Relaxed structures: amorphous SiO2/HfO2 with an oxide layer of 75% Ba and 25% Tl

Each slab has the added oxide between SiO2 below and HfO2 above. Learned potentials melted, quenched and relaxed it. DFT then relaxed only its middle, for up to 12 steps.

A slab (Ba6Hf24O103Si24Tl2), relaxed in r2SCAN:
159
Lattice="10.5 0 0 0 10.5 0 0 0 30" pbc="T T F"
O 0.8 4.905 5.473
O 2.121 7.28 5.457
O 0.813 2.128 5.818
O 10.127 7.461 5.828
O 3.674 9.359 5.762
O 4.831 1.484 5.867
O 3.021 3.514 5.934
Si 0.868 6.426 6.041
O 6.137 9.443 6.097
Si 1.425 3.586 6.221
O 0.05 10.174 6.231
Si 4.831 10.38 6.341
Si 3.241 7.932 6.429
Si 4.372 2.923 6.622
O 5.405 4.219 6.607
O 4.287 6.705 6.613
O 6.742 6.724 6.85
Si 9.913 8.779 6.782
Si 0.687 0.964 6.968
O 8.355 8.876 7.011
Si 6.857 8.357 7.093
Si 5.452 5.758 7.22
O 2.126 0.716 7.711
O 1.055 6.288 7.659
O 1.073 3.748 7.797
O 2.691 8.242 7.946
O 4.603 10.493 7.933
O 10.264 1.556 8.192
O 4.023 2.496 8.165
O 0.096 8.623 8.244
Si 1.317 7.613 8.549
Si 3.498 0.993 8.563
O 6.269 8.581 8.579
O 5.309 5.519 8.827
Si 0.381 2.865 8.951
O 9.721 3.901 9.425
O 7.296 0.233 9.947
Si 6.644 9.245 9.981
O 1.39 7.235 10.084
O 3.512 0.716 10.156
O 1.2 2.429 10.281
O 7.839 8.203 10.403
Si 5.168 5.544 10.45
O 3.821 6.372 10.78
Si 9.106 3.946 10.913
O 1.873 4.78 10.88
O 8.447 2.451 10.992
O 8.532 5.478 11.013
O 5.307 9.383 10.951
O 5.255 4.057 11.103
Si 2.249 6.303 11.072
Si 7.656 1.072 11.3
O 6.226 6.464 11.287
Si 7.786 6.882 11.35
Si 3.929 10.208 11.367
Si 1.319 3.444 11.586
O 2.682 9.182 11.589
O 6.285 1.683 11.906
O 10.269 3.844 12.049
O 0.119 8.963 12.26
O 8.419 10.466 12.263
Si 5.908 3.221 12.376
O 1.854 6.882 12.545
O 8.332 7.611 12.71
Si 1.651 8.526 12.695
O 4.069 0.401 12.828
O 2.062 2.927 12.847
Si 9.107 9.08 12.929
O 7.077 3.998 13.12
O 4.746 2.891 13.511
Tl 4.882 7.825 13.55
Ba 0.806 0.958 13.993
Si 4.366 1.372 14.133
O 1.96 8.954 14.188
Tl 9.339 4.995 14.385
O 9.26 9.316 14.486
O 5.558 0.883 15.1
O 3.099 1.622 15.104
O 0.309 3.154 15.35
Ba 2.435 4.276 15.268
O 6.255 8.025 15.387
Ba 6.307 3.523 15.623
O 8.23 2.157 16.05
Ba 0.503 8.177 16.22
Ba 7.658 10.172 16.352
O 0.154 0.406 16.58
Hf 9.945 2.274 16.869
O 0.716 5.718 16.93
O 7.405 5.656 16.855
O 4.432 5.774 16.894
Hf 5.96 7.048 16.977
Ba 3.808 0.381 17.366
O 5.739 8.756 18.119
O 1.65 1.768 18.231
O 9.383 3.745 18.409
O 9.613 8.969 18.359
O 2.061 9.279 18.369
O 5.838 3.714 18.48
O 9.247 1.181 18.577
O 2.397 4.32 18.666
Hf 7.636 4.939 18.734
Hf 0.446 0.106 18.762
Hf 0.459 5.247 18.785
Hf 4.219 5.141 18.889
O 6.171 6.313 19.185
O 9.046 6.223 19.275
O 4.026 1.634 19.705
O 3.792 6.915 19.666
O 0.893 6.899 19.796
Hf 2.187 2.633 19.993
Hf 9.433 8.026 20.049
Hf 5.691 8.154 20.032
Hf 2.35 8.27 20.08
Hf 9.179 2.405 20.169
Hf 5.746 2.524 20.193
O 7.367 1.456 20.262
O 0.528 1.409 20.429
O 0.529 3.975 20.522
O 7.561 8.785 20.509
O 7.596 3.991 20.56
O 4.173 4.067 20.616
O 0.53 9.312 20.586
O 4.101 9.293 20.603
O 2.308 2.805 22.228
O 5.805 2.807 22.23
O 9.307 2.801 22.232
O 2.307 8.053 22.244
O 5.806 8.054 22.244
O 9.306 8.05 22.242
O 2.308 0.079 22.431
O 5.81 0.079 22.433
O 9.308 0.074 22.436
O 2.307 5.331 22.429
O 5.813 5.331 22.433
O 9.31 5.329 22.429
Hf 0.558 4.216 22.714
Hf 4.059 4.219 22.714
Hf 7.56 4.217 22.717
Hf 0.559 9.465 22.727
Hf 4.058 9.466 22.727
Hf 7.557 9.464 22.729
Hf 2.309 1.555 23.813
Hf 5.809 1.555 23.814
Hf 9.309 1.55 23.816
Hf 2.309 6.798 23.823
Hf 5.81 6.8 23.825
Hf 9.31 6.797 23.823
O 0.559 0.407 24.246
O 4.059 0.408 24.244
O 7.559 0.406 24.249
O 0.561 2.845 24.184
O 4.055 2.847 24.185
O 7.554 2.844 24.186
O 0.558 5.651 24.245
O 4.058 5.652 24.243
O 7.564 5.651 24.247
O 0.559 8.092 24.199
O 4.057 8.092 24.199
O 7.554 8.091 24.201

A slab (Ba6Hf24O103Si24Tl2), relaxed in r2SCAN:
159
Lattice="10.5 0 0 0 10.5 0 0 0 29" pbc="T T F"
O 8.537 1.519 5.027
O 7.318 6.586 5.128
O 7.627 9.33 5.063
O 8.149 4.062 5.301
O 9.685 7.836 5.259
O 0.241 3.421 5.369
O 1.026 5.926 5.533
Si 9.214 2.897 5.686
O 5.529 4.662 5.673
Si 8.112 7.9 5.693
Si 7.677 0.293 5.757
O 2.837 4.144 5.921
Si 7.079 5.138 5.863
Si 0.442 7.311 6.111
O 6.146 0.677 6.191
Si 1.261 4.443 6.17
O 1.574 8.473 6.377
Si 4.309 4.074 6.599
O 4.557 2.524 6.911
O 8.451 0.153 7.175
O 9.367 2.627 7.284
O 7.882 7.853 7.314
Si 5.653 1.527 7.51
O 7.405 5.312 7.455
O 10.353 6.924 7.562
O 3.285 7.091 7.675
O 0.984 4.418 7.79
Si 2.449 8.462 7.761
Si 8.473 1.536 8.043
O 4.376 4.827 8.034
O 7.002 2.208 8.113
O 3.362 9.729 8.109
Si 7.291 6.694 8.303
O 5.745 7.101 8.451
Si 4.351 6.326 8.61
Si 0.432 5.661 8.666
O 5.233 0.672 8.793
O 1.432 8.473 9.073
Si 3.828 0.139 9.328
O 2.87 1.409 9.612
O 8.958 1.458 9.556
O 9.676 5.192 9.585
O 1.653 5.819 9.742
O 7.805 6.843 9.82
O 9.649 9.553 9.916
O 4.098 6.251 10.206
Si 0.433 8.659 10.33
Si 8.906 0.277 10.634
O 3.243 3.837 10.717
Si 9.057 6.23 10.696
O 4.025 9.773 10.683
Si 2.792 5.431 10.872
O 10.248 7.314 10.916
Si 2.827 2.312 10.97
O 7.421 10.488 11.202
O 1.312 2.305 11.491
O 1.196 9.41 11.533
O 9.652 0.846 11.93
O 3.802 1.494 12.043
O 8.426 5.748 12.069
Si 4.084 10.385 12.198
Ba 5.941 7.028 12.313
O 2.66 5.882 12.363
Tl 7.892 3.167 12.45
Si 0.291 1.77 12.608
O 5.493 9.894 12.803
Si 7.13 10.187 12.809
Si 1.454 9.577 13.138
O 7.795 8.798 13.244
O 3.084 9.625 13.209
O 10.124 2.932 13.443
O 1.053 0.655 13.562
O 7.342 0.854 13.879
O 0.706 8.569 14.082
Ba 9.186 6.807 14.488
Tl 2.999 6.674 14.731
O 6.328 6.817 14.867
Ba 9.432 10.308 15.302
Ba 1.087 2.712 15.696
Ba 5.918 9.446 15.838
Ba 6.456 2.619 15.923
O 2.345 4.81 16.023
O 4.219 1.173 16.163
Si 6.326 6.075 16.314
O 9.028 1.952 16.37
O 5.146 4.96 16.359
O 7.837 5.383 16.504
O 8.48 8.312 16.472
Hf 3.455 4.651 17.608
O 5.859 7.096 17.561
O 7.247 0.418 17.684
O 2.415 2.857 17.823
O 10.44 6.588 17.932
O 2.308 9.987 17.919
Hf 3.721 1.247 18.045
O 2.914 6.678 18.026
O 4.91 3.017 18.074
O 10.366 3.243 18.084
O 4.89 9.953 18.132
O 9.941 10.136 18.143
Hf 9.153 4.901 18.178
Hf 8.882 1.543 18.337
Hf 9.043 8.195 18.346
O 7.749 3.455 18.468
Hf 3.532 8.474 18.539
O 8.115 6.295 19.122
O 2.331 4.781 19.512
O 7.449 8.631 19.493
Hf 6.38 10.324 19.505
Hf 1.223 3.036 19.583
Hf 6.166 3.045 19.621
Hf 1.218 6.521 19.578
Hf 6.287 6.794 19.592
Hf 0.995 10.156 19.56
O 2.25 1.274 19.745
O 5.38 4.975 19.923
O 2.201 8.377 19.947
O 4.946 1.354 19.987
O 7.518 1.431 19.956
O 10.249 1.423 20.017
O 10.275 4.926 20.035
O 4.928 8.291 20.046
O 10.269 8.318 20.039
O 0.927 3.135 21.71
O 6.174 3.14 21.689
O 0.925 6.64 21.713
O 6.172 6.644 21.692
O 0.926 10.142 21.711
O 6.172 10.151 21.688
O 3.645 3.142 21.893
O 8.899 3.137 21.897
O 3.643 6.644 21.89
O 8.9 6.641 21.9
O 3.643 10.143 21.891
O 8.899 10.14 21.895
Hf 4.762 1.393 22.172
Hf 10.017 1.389 22.192
Hf 4.761 4.894 22.173
Hf 10.014 4.889 22.195
Hf 4.76 8.395 22.171
Hf 10.015 8.392 22.194
Hf 2.181 3.14 23.292
Hf 7.422 3.138 23.278
Hf 2.182 6.641 23.292
Hf 7.423 6.642 23.279
Hf 2.181 10.141 23.293
Hf 7.423 10.142 23.277
O 6.13 1.398 23.649
O 6.129 4.895 23.646
O 6.13 8.4 23.642
O 0.886 1.393 23.669
O 3.331 1.39 23.709
O 8.572 1.388 23.711
O 0.885 4.891 23.669
O 3.329 4.893 23.707
O 8.569 4.888 23.71
O 0.886 8.393 23.669
O 3.33 8.391 23.709
O 8.57 8.392 23.712

A slab (Ba6Hf24O103Si24Tl2), relaxed in r2SCAN:
159
Lattice="10.5 0 0 0 10.5 0 0 0 29" pbc="T T F"
O 0.289 7.352 5.103
O 8.168 8.371 5.102
O 5.524 9.154 5.233
O 7.539 0.433 5.261
O 8.546 5.795 5.311
O 2.95 8.216 5.308
O 7.878 3.098 5.637
Si 9.219 7.242 5.636
Si 7.068 9.426 5.703
O 3.415 0.221 5.964
O 9.895 1.526 6.03
O 10.325 4.081 6.008
Si 1.636 7.568 6.029
Si 4.06 9.236 5.963
Si 8.265 1.59 6.138
Si 8.732 4.411 6.13
O 1.94 2.366 6.157
Si 0.412 2.685 6.573
O 2.099 6.208 6.802
Si 2.875 1.327 7.007
O 1.203 8.597 7.219
O 9.375 7.399 7.253
O 7.112 9.356 7.335
O 4.313 8.902 7.514
O 7.849 1.303 7.717
O 4.19 2.051 7.653
O 8.316 4.594 7.673
Si 10.303 8.498 8.017
O 9.588 9.929 7.967
O 1.874 0.763 8.197
O 0.317 2.795 8.202
O 5.764 4.244 8.203
O 3.12 4.274 8.227
Si 2.657 5.803 8.277
Si 8.041 10.284 8.303
Si 4.426 3.384 8.556
O 3.954 6.67 8.733
Si 7.277 4.282 8.888
Si 4.161 8.235 8.939
Si 0.95 1.747 9.237
O 1.579 5.979 9.482
O 0.019 8.329 9.608
O 2.85 8.791 9.701
O 7.788 2.997 9.808
O 7.633 10.081 9.781
O 7.162 5.569 9.862
O 5.382 8.537 9.947
O 4.574 2.952 10.102
O 10.11 1.479 10.192
O 2.026 2.295 10.332
O 3.808 0.474 10.761
Si 8.685 2.081 10.857
O 7.947 7.88 10.885
Si 3.551 2.057 10.977
O 10.242 5.131 11.067
Si 1.221 5.857 11.08
Si 0.3 8.695 11.149
Si 2.997 9.624 11.073
Si 7.256 6.485 11.174
Si 7.947 9.632 11.312
O 1.449 9.844 11.505
Si 5.425 8.431 11.576
O 8.085 0.848 11.721
O 0.89 7.332 11.785
O 5.784 6.855 11.893
O 9.514 9.346 11.909
O 2.256 5.104 12.014
O 9.023 3.132 12.081
O 3.927 8.774 12.127
O 6.544 9.423 12.205
Si 9.31 4.742 12.336
O 7.911 5.565 12.348
O 3.595 2.449 12.496
Ba 1.128 2.697 12.936
Ba 4.336 4.687 13.494
O 10.013 4.828 13.748
Ba 9.348 9.932 14.609
O 0.325 1.43 14.931
Tl 5.183 1.489 15.181
O 3.09 0.651 15.426
Ba 8.672 3.078 15.417
Ba 0.93 6.359 15.447
O 3.227 3.303 15.628
O 3.634 5.88 15.632
Ba 6.051 7.042 15.846
O 7.276 9.355 15.87
Hf 1.788 1.915 16.209
O 6.861 4.589 16.234
O 0.478 3.741 16.287
O 0.23 8.788 16.338
Tl 3.161 9.164 16.607
Hf 3.543 4.562 17.201
O 5.602 0.687 17.608
O 1.427 0.507 17.721
O 8.881 0.601 17.715
O 9.408 5.907 17.677
Hf 7.087 9.844 17.748
O 1.847 5.654 17.804
O 5.158 5.771 17.891
O 8.706 3.389 17.994
O 2.198 3.034 18.138
Hf 10.359 9.613 18.093
O 4.989 3.28 18.17
Hf 0.132 4.275 18.174
Hf 6.764 4.362 18.196
O 5.966 8.275 18.189
O 8.581 8.623 18.561
O 0.41 8.059 19.249
O 3.432 8.088 19.249
Hf 5.387 1.625 19.342
Hf 9.073 6.879 19.34
Hf 8.747 1.827 19.409
Hf 5.103 7.023 19.442
Hf 1.713 1.558 19.451
Hf 1.972 6.804 19.49
O 0.06 2.819 19.608
O 7.001 2.898 19.685
O 7.173 5.874 19.687
O 7.085 0.362 19.825
O 0.047 0.312 19.906
O 3.575 0.806 19.867
O 0.15 5.566 19.936
O 3.589 5.574 19.967
O 1.847 1.57 21.556
O 5.344 1.566 21.555
O 8.847 1.564 21.555
O 1.84 6.818 21.551
O 5.346 6.815 21.553
O 8.849 6.815 21.553
O 1.845 4.291 21.746
O 5.347 4.29 21.746
O 8.846 4.287 21.742
O 1.847 9.543 21.747
O 5.346 9.54 21.745
O 8.847 9.539 21.744
Hf 0.097 0.16 22.038
Hf 3.597 0.16 22.039
Hf 7.097 0.157 22.037
Hf 0.095 5.409 22.035
Hf 3.596 5.407 22.034
Hf 7.098 5.406 22.035
Hf 1.846 2.824 23.139
Hf 5.346 2.822 23.138
Hf 8.846 2.823 23.137
Hf 1.845 8.072 23.135
Hf 5.346 8.072 23.134
Hf 8.846 8.071 23.136
O 0.096 1.532 23.51
O 3.597 1.532 23.511
O 7.096 1.531 23.507
O 0.096 6.781 23.509
O 3.592 6.782 23.502
O 7.098 6.781 23.505
O 0.094 3.973 23.564
O 3.595 3.974 23.564
O 7.098 3.973 23.565
O 0.095 9.223 23.565
O 3.596 9.222 23.564
O 7.095 9.222 23.564

A slab (Ba6Hf24O103Si24Tl2), relaxed in r2SCAN:
159
Lattice="10.5 0 0 0 10.5 0 0 0 30" pbc="T T F"
O 8.62 4.161 5.435
O 5.714 4.137 5.627
O 0.747 5.16 5.593
O 2.702 7.331 5.72
O 5.277 7.773 5.907
O 7.341 6.293 6.044
O 3.892 2.138 6.055
Si 7.195 4.681 6.105
O 3.81 9.864 6.232
Si 10.064 4.243 6.255
O 3.202 4.806 6.343
Si 2.022 5.938 6.31
Si 4.367 3.67 6.478
Si 3.845 8.242 6.475
O 0.061 2.708 6.604
O 7.486 8.92 6.693
Si 6.628 7.547 6.761
O 9.301 0.423 6.873
Si 3.911 0.792 7.013
Si 8.727 9.537 7.524
O 7.202 4.192 7.643
O 9.757 8.275 7.606
Si 9.943 1.676 7.728
O 9.688 4.899 7.706
O 1.394 6.51 7.692
O 2.667 0.768 8.024
O 5.21 1.019 8.009
O 4.679 3.568 8.067
O 3.847 7.892 8.079
O 6.277 7.185 8.328
Si 0.535 7.675 8.413
Si 8.517 4.153 8.563
O 8.979 2.593 8.68
O 1.433 8.998 8.657
O 0.371 0.977 8.859
Si 5.148 2.332 8.996
O 8.257 10.079 8.975
Si 1.675 0.043 9.061
Si 4.896 7.31 9.185
O 6.566 2.568 9.763
O 10.482 7.041 9.754
O 4.105 6.061 9.893
O 8.393 4.762 10.068
O 4.055 2.053 10.152
O 5.299 8.28 10.435
Si 8.259 9.937 10.561
O 1.819 0.002 10.691
O 7.916 8.458 10.999
O 7.091 0.395 11.147
O 9.726 10.298 11.118
Si 6.979 2.003 11.246
O 1.768 5.819 11.293
Si 0.476 6.811 11.265
Si 3.451 5.727 11.386
Si 8.201 5.507 11.531
O 6.829 6.357 11.454
Si 6.461 7.947 11.582
Si 4.135 2.53 11.714
O 3.674 4.114 11.681
Si 0.66 9.88 11.716
O 0.888 8.282 11.823
O 9.667 6.136 11.932
O 8.366 2.405 11.967
O 5.716 2.459 12.168
Ba 0.986 2.815 12.178
O 4.021 6.554 12.587
O 3.225 1.737 12.696
O 7.847 4.641 12.855
O 6.167 8.62 12.972
O 0.81 0.165 13.102
Ba 3.609 9.107 13.38
Si 8.397 3.206 13.478
O 9.914 3.255 13.944
Ba 5.252 4.525 14.28
O 7.34 2.662 14.52
O 1.28 8.615 14.591
Si 0.894 10.144 14.747
Ba 7.084 10.413 14.712
O 2.12 0.499 15.352
O 9.945 10.478 15.409
O 4.743 9.941 15.482
O 3.208 4.691 15.594
O 10.146 5.999 16.225
Tl 1.803 7.086 16.413
O 4.835 2.477 16.539
O 8.003 8.465 16.546
Hf 3.725 0.678 16.633
Ba 10.143 3.459 16.642
Hf 3.276 3.942 17.327
Tl 5.404 7.867 17.317
Hf 9.323 9.914 17.299
Hf 8.938 6.878 17.415
O 2.318 2.185 17.498
O 8.127 1.398 17.564
O 10.314 8.274 17.926
O 5.531 0.45 17.986
O 8.282 4.992 17.989
Hf 6.266 2.302 18.096
O 0.135 0.577 18.287
O 1.696 4.84 18.274
O 4.975 4.375 18.375
O 3.05 10.324 18.35
O 8.387 9.864 19.138
Hf 1.778 1.313 19.295
O 8.166 7.101 19.527
Hf 9.051 1.389 19.592
O 0.126 2.768 19.555
O 7.715 2.961 19.63
O 5.577 8.657 19.619
O 5.142 2.161 19.788
Hf 4.783 0.042 19.88
Hf 8.118 4.977 19.984
O 2.73 2.961 20.103
Ba 1.287 8.411 20.117
Hf 1.258 4.387 20.178
Hf 4.559 4.076 20.345
Hf 7.413 8.779 20.395
O 2.897 0.244 20.733
O 6.285 5.257 20.74
O 2.99 5.444 20.734
O 10.027 5.409 20.682
O 6.591 0.191 20.821
O 10.16 0.356 20.839
O 1.201 4.164 22.405
O 4.699 4.17 22.402
O 8.208 4.164 22.405
O 1.204 9.414 22.413
O 4.703 9.418 22.41
O 8.212 9.413 22.413
O 1.2 1.442 22.608
O 4.701 1.444 22.602
O 8.204 1.44 22.607
O 1.202 6.692 22.606
O 4.704 6.696 22.598
O 8.205 6.693 22.602
Hf 2.95 0.33 22.895
Hf 6.452 0.331 22.894
Hf 9.954 0.328 22.899
Hf 2.953 5.582 22.886
Hf 6.453 5.583 22.886
Hf 9.954 5.579 22.89
Hf 1.201 2.919 23.993
Hf 4.7 2.919 23.987
Hf 8.202 2.917 23.991
Hf 1.204 8.165 23.997
Hf 4.705 8.166 23.992
Hf 8.207 8.164 23.996
O 2.952 1.773 24.417
O 6.45 1.773 24.415
O 9.95 1.771 24.421
O 2.95 4.214 24.361
O 6.45 4.213 24.357
O 9.951 4.213 24.366
O 2.957 7.019 24.414
O 6.454 7.02 24.413
O 9.953 7.018 24.418
O 2.952 9.462 24.369
O 6.455 9.462 24.366
O 9.957 9.46 24.375

A slab (Ba6Hf24O103Si24Tl2), relaxed in r2SCAN:
159
Lattice="10.5 0 0 0 10.5 0 0 0 29" pbc="T T F"
O 6.755 5.609 5.14
O 3.919 6.022 5.131
O 9.316 6.219 5.148
O 10.026 8.776 5.147
O 8.464 3.611 5.315
O 1.366 6.71 5.313
O 8.96 0.891 5.529
Si 8.218 5.173 5.714
Si 10.4 7.28 5.715
O 2.693 2.35 5.827
Si 5.292 5.45 5.814
O 5.055 3.831 5.881
O 0.951 0.298 5.995
Si 9.948 10.167 5.997
Si 8.991 2.382 6.234
Si 2.692 6.386 6.165
O 4.995 1.237 6.522
Si 4.161 2.634 6.499
O 0.071 2.704 6.506
Si 1.38 1.749 6.593
O 3.12 7.67 7.059
O 5.299 9.043 7.133
O 5.401 6.365 7.181
O 2.547 5.173 7.258
O 8.339 5.241 7.333
O 10.437 7.407 7.346
O 9.418 9.768 7.495
Si 5.199 0.071 7.648
O 8.08 2.36 7.588
Si 4.609 7.704 7.716
O 3.86 3.095 8.021
O 1.715 1.569 8.156
Si 9.597 8.398 8.345
O 6.625 0.3 8.356
O 3.906 0.121 8.626
Si 3.162 4.442 8.586
O 8.208 7.57 8.614
Si 8.342 5.941 8.774
Si 7.388 1.63 8.875
Si 2.481 0.559 9.14
O 4.7 7.723 9.337
O 1.692 9.682 9.317
O 4.283 5.201 9.444
O 1.902 4.233 9.573
O 7.206 5.139 9.592
O 6.263 2.446 9.713
O 9.641 5.89 9.757
O 10.056 8.662 9.848
O 8.465 1.168 9.993
O 10.275 2.992 10.325
Si 4.442 6.494 10.413
O 2.644 1.161 10.602
Si 0.741 9.464 10.623
Si 0.971 3.95 10.844
Si 9.644 1.661 10.992
O 0.094 0.382 11.086
Si 6.933 5.136 11.186
Si 5.875 2.393 11.32
O 5.822 6.318 11.336
Si 9.677 6.189 11.388
O 3.245 6.761 11.387
O 4.318 2.853 11.495
O 0.46 5.234 11.714
Si 2.975 2.062 11.884
O 6.583 3.752 11.91
O 1.489 8.889 11.885
O 1.801 3.175 12.008
O 8.304 5.468 11.982
Ba 7.337 9.146 12.004
Tl 3.816 9.218 12.043
O 6.235 1.077 12.116
O 9.569 7.579 12.126
O 9.272 2.04 12.511
O 3.052 1.217 13.224
Tl 2.795 5.446 13.291
O 8.754 10.259 13.809
Si 9.412 1.234 13.972
Ba 0.293 8.641 14.085
O 5.838 8.723 14.282
O 0.487 1.071 14.411
Ba 8.448 4.627 14.661
O 0.284 6.031 14.835
Ba 6.236 0.914 14.939
O 5.127 5.679 14.859
O 8.603 2.141 14.999
Hf 2.357 1.216 15.133
O 3.057 9.93 15.321
O 3.911 2.378 15.565
Hf 5.195 7.529 15.597
O 2.989 7.404 15.876
O 6.589 3.452 16.118
Hf 4.641 4.188 16.075
Hf 1.356 6.088 16.386
O 2.767 4.727 16.63
O 6.923 7.008 16.564
Hf 2.672 9.036 17.072
O 1.62 0.594 17.181
O 0.79 8.079 17.17
O 4.733 8.571 17.432
O 0.168 5.026 17.634
O 6.209 1.313 17.828
O 5.239 4.573 17.944
Hf 6.865 3.305 18.094
Hf 7.313 6.866 18.428
O 8.767 2.705 18.602
O 8.01 5.093 18.752
O 8.864 8.068 18.759
O 2.596 7.652 18.919
O 3.316 2.244 18.992
Hf 1.744 1.083 19.077
O 3.328 10.167 19.051
Hf 9.873 4.281 19.239
Hf 0.345 7.945 19.162
Ba 8.432 0.283 19.316
Hf 4.931 1.126 19.321
Ba 3.106 4.794 19.304
Hf 4.413 8.346 19.441
O 5.746 6.814 19.687
O 0.744 2.79 19.818
O 0.623 9.874 19.8
O 5.996 2.73 19.943
O 5.851 9.821 19.911
O 0.49 6.138 19.954
O 4.534 1.063 21.543
O 9.784 1.068 21.54
O 4.538 4.563 21.543
O 9.787 4.569 21.542
O 4.54 8.069 21.546
O 9.791 8.061 21.543
O 1.809 1.062 21.736
O 7.059 1.064 21.739
O 1.813 4.563 21.738
O 7.063 4.564 21.737
O 1.818 8.062 21.737
O 7.065 8.062 21.739
Hf 0.695 2.813 22.024
Hf 5.945 2.814 22.026
Hf 0.697 6.314 22.027
Hf 5.949 6.313 22.027
Hf 0.698 9.811 22.023
Hf 5.946 9.812 22.028
Hf 3.28 1.062 23.125
Hf 8.53 1.063 23.125
Hf 3.28 4.561 23.127
Hf 8.532 4.564 23.126
Hf 3.284 8.062 23.128
Hf 8.534 8.062 23.127
O 4.572 2.812 23.495
O 9.822 2.816 23.493
O 4.575 6.31 23.496
O 9.826 6.313 23.498
O 4.575 9.814 23.5
O 9.824 9.815 23.491
O 2.131 2.811 23.553
O 7.382 2.815 23.554
O 2.134 6.313 23.556
O 7.385 6.313 23.556
O 2.133 9.811 23.552
O 7.384 9.812 23.553

A slab (Ba6Hf24O103Si24Tl2), relaxed in r2SCAN:
159
Lattice="10.5 0 0 0 10.5 0 0 0 30" pbc="T T F"
O 10.09 9.16 5.482
O 9.346 1.275 5.566
O 10.116 6.56 5.552
O 9.196 4.045 5.698
O 2.081 8.043 5.791
Si 0.441 7.893 6.063
O 7.469 5.895 6.232
Si 9.087 5.543 6.343
Si 9.2 10.285 6.258
O 4.703 9.292 6.382
O 7.614 9.796 6.354
O 5.853 1.203 6.548
Si 9.341 2.633 6.487
O 4.55 5.86 6.539
Si 3.198 8.731 6.864
Si 6.062 10.117 6.893
O 5.995 3.833 7.009
Si 6.083 5.442 7.005
O 0.166 2.857 7.389
Si 6.465 2.39 7.491
O 8.076 2.392 7.467
O 2.293 9.936 7.458
Si 3.392 6.002 7.74
O 0.282 7.858 7.705
O 10.027 10.475 7.663
O 1.754 5.787 7.806
O 9.614 5.577 7.92
O 3.493 7.612 8.016
O 6.267 6.156 8.448
Si 1.002 10.329 8.358
Si 0.398 6.431 8.515
O 6.15 9.936 8.51
O 3.85 4.76 8.71
O 1.461 1.271 8.939
Si 0.568 2.601 8.931
O 6.029 2.026 9.009
O 1.482 3.773 9.59
Si 6.239 0.56 9.683
O 9.685 2.407 9.732
O 0.8 9.482 9.704
Si 3.086 3.922 9.934
O 0.489 6.716 10.049
O 3.591 2.399 10.118
Si 6.344 6.013 10.118
O 7.726 0.542 10.359
O 6.574 4.446 10.612
O 5.007 0.29 10.713
O 4.94 6.582 10.774
O 7.641 6.779 10.799
Si 8.936 1.528 10.856
Si 3.701 1.178 11.172
Si 0.874 10.134 11.18
O 2.347 0.281 11.374
O 3.336 4.654 11.353
O 10.13 0.628 11.527
Si 0.759 7.202 11.556
O 8.26 2.61 11.835
Si 3.803 6.131 11.923
O 2.308 6.898 11.893
Si 7.203 3.837 12.007
O 0.669 8.778 12.051
O 10.003 6.542 12.332
Si 8.325 6.593 12.32
O 3.982 1.716 12.635
O 7.959 5.045 12.766
O 6.058 3.265 12.965
O 4.359 6.389 13.38
O 7.811 7.609 13.403
Si 5.052 2.248 13.733
Ba 5.636 8.801 14.073
Tl 1.521 3.326 14.377
O 5.695 1.006 14.537
Ba 1.444 8.236 14.729
O 4.171 3.054 14.818
O 1.882 5.393 15.526
O 0.095 10.024 15.644
O 3.043 0.209 15.699
Ba 8.018 6.133 15.958
Ba 4.37 5.386 16.087
Ba 8.023 0.805 16.155
O 6.323 8.171 16.265
Hf 4.314 1.625 16.398
O 0.022 6.955 16.38
O 9.954 4.451 16.454
Hf 1.213 0.841 16.559
Si 0.682 5.494 16.617
O 10.111 1.982 16.826
O 2.545 2.606 16.85
O 6.152 2.62 16.798
Tl 2.903 8.269 17.851
O 4.818 6.827 18.122
O 1.18 5.087 18.157
Ba 9.944 8.664 18.201
Hf 9.718 3.39 18.31
O 7.881 4.514 18.332
O 7.958 7.107 18.258
O 4.695 9.668 18.337
O 7.684 9.906 18.288
O 1.375 10.435 18.254
O 4.358 1.763 18.412
Hf 6.268 8.292 18.373
O 4.499 4.307 18.559
O 8.285 2.053 18.821
Hf 6.325 3.134 18.799
Hf 2.803 3.108 18.951
O 0.825 2.442 19.191
Hf 4.562 5.891 19.939
Hf 8.043 5.901 19.921
O 2.732 6.938 19.916
Hf 4.511 0.342 19.99
Hf 7.84 0.436 20.012
Hf 1.223 0.632 20.137
Hf 1.047 5.885 20.117
O 9.897 6.966 20.083
O 6.172 1.67 20.164
O 6.277 7.012 20.156
O 9.774 4.412 20.284
O 2.943 1.756 20.391
O 6.311 4.471 20.439
O 9.801 10.254 20.365
O 2.697 4.456 20.481
O 6.263 9.661 20.489
O 2.745 9.763 20.499
O 1.022 0.373 22.14
O 4.533 0.368 22.144
O 8.033 0.373 22.142
O 1.017 5.621 22.137
O 4.533 5.618 22.139
O 8.021 5.624 22.14
O 1.022 3.097 22.33
O 4.525 3.092 22.328
O 8.023 3.097 22.332
O 1.028 8.348 22.326
O 4.53 8.345 22.332
O 8.029 8.346 22.337
Hf 2.774 4.211 22.618
Hf 6.274 4.215 22.623
Hf 9.771 4.216 22.621
Hf 2.779 9.464 22.623
Hf 6.281 9.463 22.626
Hf 9.778 9.468 22.624
Hf 1.023 1.631 23.722
Hf 4.526 1.63 23.723
Hf 8.025 1.63 23.723
Hf 1.024 6.881 23.717
Hf 4.527 6.878 23.72
Hf 8.027 6.878 23.724
O 2.775 0.339 24.09
O 6.282 0.34 24.095
O 9.778 0.34 24.097
O 2.774 2.78 24.148
O 2.775 5.588 24.082
O 6.276 5.588 24.096
O 9.772 5.59 24.092
O 2.775 8.028 24.148
O 6.271 2.781 24.152
O 9.773 2.782 24.15
O 6.275 8.03 24.154
O 9.781 8.031 24.15
